Relaxed structures: Fm-3m NaBr(110) on Immm Sr2PdO3(001)

3 cells of NaBr(110) on 5 of Sr2PdO3(001), with [1-10] along [010]; the film is strained by −0.4% and −4.1% in the plane and +2.4% along its normal. The learned potential PET-MAD placed the film on the substrate, for up to three pairs of terminations. DFT then relaxed up to 6 Å on each side of the interface, with the rest of the substrate held and the rest of the film rigid, and the same atoms of each slab alone.

The interface (27 Br, 27 Na, 60 O, 20 Pd and 40 Sr atoms), relaxed in r2SCAN+rVV10:
174
Lattice="0 3.9924 0 -17.5918 0 0 0 0 57.6" pbc="T T F"
O -15.831 1.996 7.267
O -12.312 1.996 7.267
O -8.794 1.996 7.267
O -5.276 1.996 7.267
O -1.757 1.996 7.267
Sr -14.077 3.991 7.407
Sr -10.558 3.991 7.407
Sr -7.04 3.991 7.407
Sr -3.522 3.991 7.407
Sr -0.003 3.991 7.407
O -15.839 3.991 9.223
O -12.321 3.991 9.223
O -8.802 3.991 9.223
O -5.284 3.991 9.223
O -1.766 3.991 9.223
Pd -15.831 1.994 9.306
Pd -12.312 1.994 9.306
Pd -8.794 1.994 9.306
Pd -5.275 1.994 9.306
Pd -1.757 1.994 9.306
Sr -14.076 3.992 11.17
Sr -10.558 3.992 11.17
Sr -7.039 3.992 11.17
Sr -3.521 3.992 11.17
Sr -0.003 3.992 11.17
O -15.831 1.995 11.354
O -12.313 1.995 11.354
O -8.795 1.995 11.354
O -5.276 1.995 11.354
O -1.758 1.995 11.354
O -14.073 0 13.633
O -10.555 0 13.633
O -7.037 0 13.633
O -3.518 0 13.633
O 0 0 13.633
Sr -15.833 1.996 13.803
Sr -12.314 1.996 13.803
Sr -8.796 1.996 13.803
Sr -5.277 1.996 13.803
Sr -1.759 1.996 13.803
Pd -14.073 0 15.683
Pd -10.555 0 15.683
Pd -7.037 0 15.683
Pd -3.518 0 15.683
Pd 0 0 15.683
O -14.073 1.996 15.683
O -10.555 1.996 15.683
O -7.037 1.996 15.683
O -3.518 1.996 15.683
O 0 1.996 15.683
Sr -15.833 1.996 17.562
Sr -12.314 1.996 17.562
Sr -8.796 1.996 17.562
Sr -5.277 1.996 17.562
Sr -1.759 1.996 17.562
O -14.073 0 17.732
O -10.555 0 17.732
O -7.037 0 17.732
O -3.518 0 17.732
O 0 0 17.732
O -15.833 1.996 20.023
O -12.314 1.996 20.023
O -8.796 1.996 20.023
O -5.277 1.996 20.023
O -1.759 1.996 20.023
Sr -14.073 0 20.193
Sr -10.555 0 20.193
Sr -7.037 0 20.193
Sr -3.518 0 20.193
Sr 0 0 20.193
O -15.833 0 22.072
O -12.314 0 22.072
O -8.796 0 22.072
O -5.277 0 22.072
O -1.759 0 22.072
Pd -15.833 1.996 22.072
Pd -12.314 1.996 22.072
Pd -8.796 1.996 22.072
Pd -5.277 1.996 22.072
Pd -1.759 1.996 22.072
Sr -14.073 0 23.951
Sr -10.555 0 23.951
Sr -7.037 0 23.951
Sr -3.518 0 23.951
Sr 0 0 23.951
O -15.833 1.996 24.121
O -12.314 1.996 24.121
O -8.796 1.996 24.121
O -5.277 1.996 24.121
O -1.759 1.996 24.121
O -3.527 0.006 26.311
O -14.072 3.986 26.379
O -10.559 3.987 26.363
Sr -12.316 1.992 26.544
O -7.013 3.988 26.497
O -0.026 3.987 26.498
Sr -15.842 1.992 26.618
Sr -8.787 1.992 26.61
Sr -5.285 1.998 26.57
Sr -1.752 1.998 26.572
Pd -3.539 0.021 28.348
O -3.498 2.016 28.439
Pd -14.009 3.985 28.43
Pd -10.614 3.988 28.411
O -14.134 1.988 28.496
O -10.504 1.991 28.48
O -17.479 1.985 28.581
O -7.149 1.985 28.574
Pd -6.95 3.981 28.569
Pd -0.097 3.981 28.571
Sr -12.306 1.976 30.239
O -3.533 0.029 30.331
Sr -5.192 1.996 30.337
Sr -1.855 1.993 30.331
Sr -15.778 1.947 30.43
Sr -8.859 1.956 30.415
O -10.623 3.987 30.428
O -13.997 3.982 30.456
O -6.952 3.972 30.671
O -0.113 3.974 30.67
Na -6.689 3.65 32.984
Na -0.46 3.668 32.985
Br -3.567 2.853 33.16
Br -9.539 3.073 33.342
Br -15.243 3.09 33.363
Na -12.402 3.458 33.44
Br -6.522 1.331 35.245
Na -3.586 0.999 35.269
Br -0.654 1.326 35.261
Na -15.354 1.165 35.442
Na -9.421 1.153 35.423
Br -12.388 1.338 35.443
Br -15.328 3.209 37.534
Br -9.446 3.205 37.525
Br -3.594 3.16 37.471
Na -6.503 3.266 37.452
Na -0.683 3.265 37.456
Na -12.386 3.269 37.565
Na -15.32 1.229 39.636
Br -12.388 1.229 39.636
Na -9.456 1.229 39.636
Br -6.524 1.229 39.636
Na -3.592 1.229 39.636
Br -0.66 1.229 39.636
Br -15.32 3.225 41.768
Na -12.388 3.225 41.768
Br -9.456 3.225 41.768
Na -6.524 3.225 41.768
Br -3.592 3.225 41.768
Na -0.66 3.225 41.768
Na -15.32 1.229 43.899
Br -12.388 1.229 43.899
Na -9.456 1.229 43.899
Br -6.524 1.229 43.899
Na -3.592 1.229 43.899
Br -0.66 1.229 43.899
Br -15.321 3.224 46.048
Na -12.392 3.226 45.996
Br -9.457 3.224 46.048
Na -6.528 3.226 45.996
Br -3.593 3.224 46.048
Na -0.664 3.226 45.996
Br -12.387 1.229 48.12
Br -6.523 1.229 48.12
Br -0.659 1.229 48.12
Na -15.315 1.232 48.245
Na -9.451 1.232 48.245
Na -3.587 1.232 48.245
Na -12.387 3.225 50.12
Na -6.523 3.225 50.12
Na -0.659 3.225 50.12
Br -15.318 3.224 50.347
Br -9.454 3.224 50.347
Br -3.59 3.224 50.347

The strained slab of Fm-3m NaBr(110) alone (27 Br and 27 Na atoms), relaxed in r2SCAN+rVV10:
54
Lattice="0 3.9924 0 -17.5918 0 0 0 0 30.24" pbc="T T F"
Br -15.325 3.217 6.541
Br -9.463 3.22 6.54
Br -3.6 3.217 6.542
Na -12.396 3.224 6.759
Na -6.534 3.225 6.759
Na -0.667 3.221 6.76
Na -15.326 1.22 8.637
Na -9.462 1.223 8.635
Na -3.599 1.231 8.629
Br -12.396 1.229 8.764
Br -6.532 1.229 8.764
Br -0.668 1.226 8.762
Br -15.326 3.22 10.846
Br -9.465 3.223 10.846
Br -3.6 3.221 10.844
Na -12.395 3.225 10.892
Na -6.532 3.227 10.894
Na -0.669 3.227 10.893
Na -15.327 1.227 12.989
Br -12.395 1.227 12.989
Na -9.463 1.227 12.989
Br -6.531 1.227 12.989
Na -3.599 1.227 12.989
Br -0.667 1.227 12.989
Br -15.327 3.223 15.121
Na -12.395 3.223 15.121
Br -9.463 3.223 15.121
Na -6.531 3.223 15.121
Br -3.599 3.223 15.121
Na -0.667 3.223 15.121
Na -15.327 1.227 17.252
Br -12.395 1.227 17.252
Na -9.463 1.227 17.252
Br -6.531 1.227 17.252
Na -3.599 1.227 17.252
Br -0.667 1.227 17.252
Na -12.399 3.225 19.349
Na -6.535 3.225 19.349
Na -0.671 3.225 19.349
Br -15.328 3.222 19.401
Br -9.464 3.222 19.401
Br -3.6 3.222 19.401
Br -12.394 1.228 21.473
Br -6.53 1.228 21.473
Br -0.666 1.228 21.473
Na -15.322 1.231 21.597
Na -9.458 1.231 21.597
Na -3.595 1.231 21.597
Na -12.394 3.224 23.473
Na -6.53 3.224 23.473
Na -0.666 3.224 23.473
Br -15.325 3.222 23.7
Br -9.461 3.222 23.7
Br -3.597 3.222 23.7
